Relaxed surfaces of Cs4PH2I3 (Fmm2)

Miller indices refer to the conventional cell with roughly a = 9.1 Å, b = 12.8 Å, c = 12.8 Å. A slab's termination, or an adsorbate's site, needn't be the most stable one. Unless it was free, the lattice is the bulk crystal's, which may come from another functional.

A (110) slab (12 Cs, 6 H, 9 I and 3 P atoms), relaxed in r2SCAN:
30
Lattice="7.9588 0 0 0 12.7722 0 0 0 27.7846" pbc="T T F"
I 0.399 3.299 8.197
Cs 4.404 3.34 8.363
H 5.224 6.825 8.914
I 5.253 0.02 10.01
Cs 1.263 0.089 10.134
P 5.553 6.335 10.212
Cs 1.364 6.368 10.222
H 4.599 7.2 10.833
Cs 6.677 3.145 11.973
I 2.482 9.639 12.012
Cs 6.471 9.637 11.975
I 2.689 3.18 12.061
H 0.85 0.849 13.328
I 0 6.359 13.892
Cs 3.979 6.383 13.892
P 0 12.617 13.892
Cs 3.979 12.758 13.892
H 7.109 0.849 14.457
I 5.269 3.18 15.724
Cs 1.282 3.145 15.812
Cs 1.488 9.637 15.81
I 5.477 9.639 15.772
H 3.36 7.2 16.951
P 2.406 6.335 17.573
Cs 6.594 6.368 17.563
Cs 6.695 0.089 17.651
I 2.706 0.02 17.775
H 2.735 6.825 18.871
Cs 3.555 3.34 19.422
I 7.56 3.299 19.588

A (111) slab (8 Cs, 4 H, 6 I and 2 P atoms), relaxed in r2SCAN with the first 10 atoms held:
20
Lattice="7.9369 0 0 -2.7987 7.4505 0 0 0 27.1076" pbc="T T F"
Cs 1.159 1.93 12.389
I 5.121 1.924 12.378
I -0.264 5.66 12.356
Cs 3.728 5.651 12.382
H 1.687 4.494 14.718
Cs 3.728 0.131 15.646
I 7.673 0.104 15.642
Cs 6.305 3.855 15.644
H 1.687 2.736 15.758
P 2.493 3.918 15.751
H -0.064 0.453 7.87
I 2.451 3.752 9.091
H 4.383 6.416 9.12
P 0.086 0.116 9.247
Cs 3.888 0.053 9.2
Cs 6.46 3.733 9.202
Cs 0.943 2.116 18.825
I 4.904 2.053 18.824
Cs 3.497 5.756 18.831
I -0.485 5.814 18.943

A (101) slab (12 Cs, 6 H, 9 I and 3 P atoms), relaxed in r2SCAN with the first 16 atoms held:
30
Lattice="7.9369 0 0 0 12.8265 0 0 0 28.2387" pbc="T T F"
H 4.485 5.392 11.982
H 4.485 7.435 11.982
Cs 1.159 0 12.464
I 5.121 0 12.451
Cs 1.167 6.413 12.453
P 5.292 6.413 12.577
I 7.673 3.227 14.335
I 7.673 9.599 14.335
Cs 3.728 3.207 14.352
Cs 3.728 9.62 14.352
H 1.687 1.021 15.774
H 1.687 11.805 15.774
Cs 6.305 0 16.245
I 2.322 6.413 16.243
Cs 6.297 6.413 16.257
P 2.493 0 16.369
H 7.617 1.029 7.947
H 7.617 11.798 7.947
Cs 3.238 0 8.764
P 7.267 0 8.874
I 2.404 3.25 10.533
I 2.404 9.576 10.533
Cs 6.397 3.096 10.574
Cs 6.397 9.73 10.574
Cs 1.074 3.052 18.133
I 5.028 3.157 18.108
I 5.028 9.669 18.108
Cs 1.074 9.775 18.133
Cs 4.13 0 20.037
I 0.132 0 20.259
